Relaxed structures from a DFT study of these cases:
- S in place of one Nb atom in the top plane of the Nb(110) surface
- S in place of one Nb atom 2.2 Å below the Nb(110) surface
- S in place of one Nb atom 4.6 Å below the Nb(110) surface

They can include metastable forms, forms that only their symmetry keeps from distorting, and reference structures, such as a clean host or a free molecule. Many lattices were held, and may come from another functional. Learned potentials proposed many of the starting structures, and made any amorphous part.

A slab (47 Nb and 1 S atoms), relaxed in rev-vdW-DF2 with the first 16 atoms held:
48
Lattice="8.0564 0 0 -2.6855 7.5957 0 0 0 25.1" pbc="T T F"
Nb 4.028 0 5.5
Nb 6.714 0.949 5.5
Nb 1.343 1.899 5.5
Nb 4.028 2.848 5.5
Nb -1.343 3.798 5.5
Nb 1.343 4.747 5.5
Nb 4.028 5.697 5.5
Nb -1.343 6.646 5.5
Nb 0 0 7.826
Nb 2.686 0.949 7.826
Nb 5.371 1.899 7.826
Nb 0 2.848 7.826
Nb 2.686 3.798 7.826
Nb 5.371 4.747 7.826
Nb 0 5.697 7.826
Nb 2.686 6.646 7.826
Nb 4.032 2.846 10.147
Nb 1.341 4.75 10.148
Nb 6.716 0.946 10.158
Nb 1.34 1.893 10.16
Nb -1.344 3.8 10.151
Nb 4.029 5.696 10.161
Nb -1.345 6.646 10.159
Nb 1.346 7.594 10.152
Nb 2.68 0.933 12.478
Nb 5.364 1.903 12.454
Nb -0.007 2.834 12.478
Nb 2.688 3.794 12.457
Nb 5.375 4.758 12.488
Nb 0.013 5.687 12.456
Nb 2.701 6.648 12.489
Nb -2.684 7.592 12.517
Nb 6.732 0.93 14.842
Nb 1.382 1.939 14.792
Nb 4.05 2.824 14.804
Nb 6.715 3.781 14.791
Nb 1.327 4.749 14.805
Nb 4.011 5.657 14.811
Nb -1.351 6.647 14.844
Nb 1.341 7.581 14.792
S 5.072 7.16 16.815
Nb 2.802 0.998 16.982
Nb 0.028 2.957 16.98
Nb 5.336 4.611 17.038
Nb 2.587 6.551 17.04
Nb 5.361 1.837 17.083
Nb 2.674 3.761 17.096
Nb -0.033 5.651 17.085

A slab (47 Nb and 1 S atoms), relaxed in rev-vdW-DF2 with the first 16 atoms held:
48
Lattice="8.0564 0 0 -2.6855 7.5957 0 0 0 25.1" pbc="T T F"
Nb 4.028 0 5.5
Nb 6.714 0.949 5.5
Nb 1.343 1.899 5.5
Nb 4.028 2.848 5.5
Nb -1.343 3.798 5.5
Nb 1.343 4.747 5.5
Nb 4.028 5.697 5.5
Nb -1.343 6.646 5.5
Nb 0 0 7.826
Nb 2.686 0.949 7.826
Nb 5.371 1.899 7.826
Nb 0 2.848 7.826
Nb 2.686 3.798 7.826
Nb 5.371 4.747 7.826
Nb 0 5.697 7.826
Nb 2.686 6.646 7.826
Nb 4.038 2.842 10.147
Nb -1.336 3.799 10.149
Nb 1.345 4.747 10.138
Nb 1.344 7.59 10.149
Nb 6.717 0.948 10.161
Nb 1.345 1.891 10.156
Nb 4.037 5.698 10.156
Nb -1.343 6.647 10.161
Nb 2.711 3.783 12.44
Nb 2.685 0.909 12.481
Nb 5.392 1.887 12.462
Nb 0.011 2.834 12.47
Nb 5.412 4.764 12.481
Nb 0.015 5.689 12.461
Nb 2.705 6.644 12.47
Nb -2.671 7.588 12.525
Nb 6.749 0.928 14.835
Nb 1.415 1.909 14.774
Nb 4.105 2.798 14.791
Nb -1.285 3.788 14.788
Nb 1.405 4.707 14.782
Nb 4.047 5.63 14.774
Nb 1.375 7.549 14.788
Nb -1.338 6.646 14.92
Nb 0.089 2.817 16.94
Nb 2.748 6.578 16.941
Nb 2.805 0.924 17.006
Nb 5.426 1.863 17.048
Nb 5.439 4.649 17.006
Nb 2.798 3.722 17.061
Nb 0.204 5.556 17.112
S -1.806 6.978 17.594

A slab (47 Nb and 1 S atoms), relaxed in rev-vdW-DF2 with the first 16 atoms held:
48
Lattice="8.0564 0 0 -2.6855 7.5957 0 0 0 25.1" pbc="T T F"
Nb 4.028 0 5.5
Nb 6.714 0.949 5.5
Nb 1.343 1.899 5.5
Nb 4.028 2.848 5.5
Nb -1.343 3.798 5.5
Nb 1.343 4.747 5.5
Nb 4.028 5.697 5.5
Nb -1.343 6.646 5.5
Nb 0 0 7.826
Nb 2.686 0.949 7.826
Nb 5.371 1.899 7.826
Nb 0 2.848 7.826
Nb 2.686 3.798 7.826
Nb 5.371 4.747 7.826
Nb 0 5.697 7.826
Nb 2.686 6.646 7.826
Nb 3.998 0.022 10.132
Nb -1.31 3.775 10.117
Nb 4.024 5.7 10.123
Nb 6.719 0.957 10.163
Nb 1.349 1.895 10.199
Nb 4.027 2.85 10.161
Nb 1.338 4.741 10.163
Nb -1.344 6.647 10.161
Nb 5.456 4.689 12.409
Nb 2.63 6.687 12.414
Nb 2.68 0.955 12.522
Nb 5.369 1.898 12.497
Nb 0.034 2.826 12.519
Nb 2.709 3.812 12.503
Nb 0.002 5.701 12.497
Nb 5.367 7.571 12.502
S 4.065 5.674 14.135
Nb 6.817 0.889 14.849
Nb 1.436 4.672 14.849
Nb 1.4 7.557 14.837
Nb 1.462 1.817 14.878
Nb 4.14 2.918 14.906
Nb -1.217 3.711 14.852
Nb -1.37 6.521 14.906
Nb 3.451 6.107 16.408
Nb 2.873 0.819 17.043
Nb 5.589 1.742 17.011
Nb 0.224 5.546 17.011
Nb 0.167 2.733 17.113
Nb 2.855 3.55 17.222
Nb 5.711 4.51 17.215
Nb -2.392 7.522 17.222

A slab (47 Nb and 1 S atoms), relaxed in rev-vdW-DF2 with the first 16 atoms held:
48
Lattice="8.0564 0 0 -2.6855 7.5957 0 0 0 25.1" pbc="T T F"
Nb 4.028 0 5.5
Nb 6.714 0.949 5.5
Nb 1.343 1.899 5.5
Nb 4.028 2.848 5.5
Nb -1.343 3.798 5.5
Nb 1.343 4.747 5.5
Nb 4.028 5.697 5.5
Nb -1.343 6.646 5.5
Nb 0 0 7.826
Nb 2.686 0.949 7.826
Nb 5.371 1.899 7.826
Nb 0 2.848 7.826
Nb 2.686 3.798 7.826
Nb 5.371 4.747 7.826
Nb 0 5.697 7.826
Nb 2.686 6.646 7.826
Nb 1.341 1.881 10.145
Nb 4.018 2.858 10.08
Nb -1.329 3.786 10.15
Nb 4.047 5.709 10.145
Nb 1.36 7.589 10.148
Nb 6.718 0.949 10.18
Nb 1.366 4.733 10.182
Nb -1.322 6.634 10.168
S 5.208 2.025 12.158
Nb 2.768 3.748 12.437
Nb 2.774 0.917 12.457
Nb 0.01 2.754 12.469
Nb 5.439 4.686 12.458
Nb 0.079 5.649 12.473
Nb 2.785 6.678 12.468
Nb -2.598 7.541 12.471
Nb 4.199 2.739 14.693
Nb 1.484 4.659 14.74
Nb 6.844 0.869 14.78
Nb 1.48 1.829 14.763
Nb -1.199 3.732 14.803
Nb 4.15 5.606 14.763
Nb -1.225 6.575 14.777
Nb 1.464 7.497 14.802
Nb 2.852 0.892 16.993
Nb 5.501 1.82 16.991
Nb 0.149 2.763 17.012
Nb 2.82 3.716 17.011
Nb 5.492 4.626 16.993
Nb 0.158 5.598 17.013
Nb 2.828 6.551 17.011
Nb -2.537 7.504 16.995

A slab (47 Nb and 1 S atoms), relaxed in rev-vdW-DF2 with the first 16 atoms held:
48
Lattice="8.0564 0 0 -2.6855 7.5957 0 0 0 25.1" pbc="T T F"
Nb 4.028 0 5.5
Nb 6.714 0.949 5.5
Nb 1.343 1.899 5.5
Nb 4.028 2.848 5.5
Nb -1.343 3.798 5.5
Nb 1.343 4.747 5.5
Nb 4.028 5.697 5.5
Nb -1.343 6.646 5.5
Nb 0 0 7.826
Nb 2.686 0.949 7.826
Nb 5.371 1.899 7.826
Nb 0 2.848 7.826
Nb 2.686 3.798 7.826
Nb 5.371 4.747 7.826
Nb 0 5.697 7.826
Nb 2.686 6.646 7.826
Nb 1.353 1.886 10.147
Nb -1.315 3.813 10.115
Nb 4.043 5.688 10.146
Nb 1.338 7.564 10.117
Nb 6.683 0.97 10.172
Nb 4.06 2.826 10.154
Nb 1.371 4.725 10.153
Nb -1.35 6.651 10.174
Nb 2.769 0.957 12.428
Nb 0.025 2.802 12.431
Nb 2.72 3.77 12.431
Nb 5.391 4.662 12.428
Nb 0.039 5.666 12.435
Nb 2.736 6.627 12.431
Nb -2.663 7.576 12.449
S 5.597 1.718 12.608
Nb 1.429 1.846 14.748
Nb 4.122 2.781 14.72
Nb -1.265 3.736 14.748
Nb 1.419 4.69 14.743
Nb 4.104 5.629 14.748
Nb -1.274 6.596 14.731
Nb 1.426 7.542 14.744
Nb 6.802 0.885 14.779
Nb 2.795 0.896 16.966
Nb 5.465 1.829 16.993
Nb 0.084 2.774 16.98
Nb 2.76 3.742 16.997
Nb 5.455 4.66 16.966
Nb 0.086 5.636 16.984
Nb 2.781 6.589 16.98
Nb -2.562 7.505 17.013
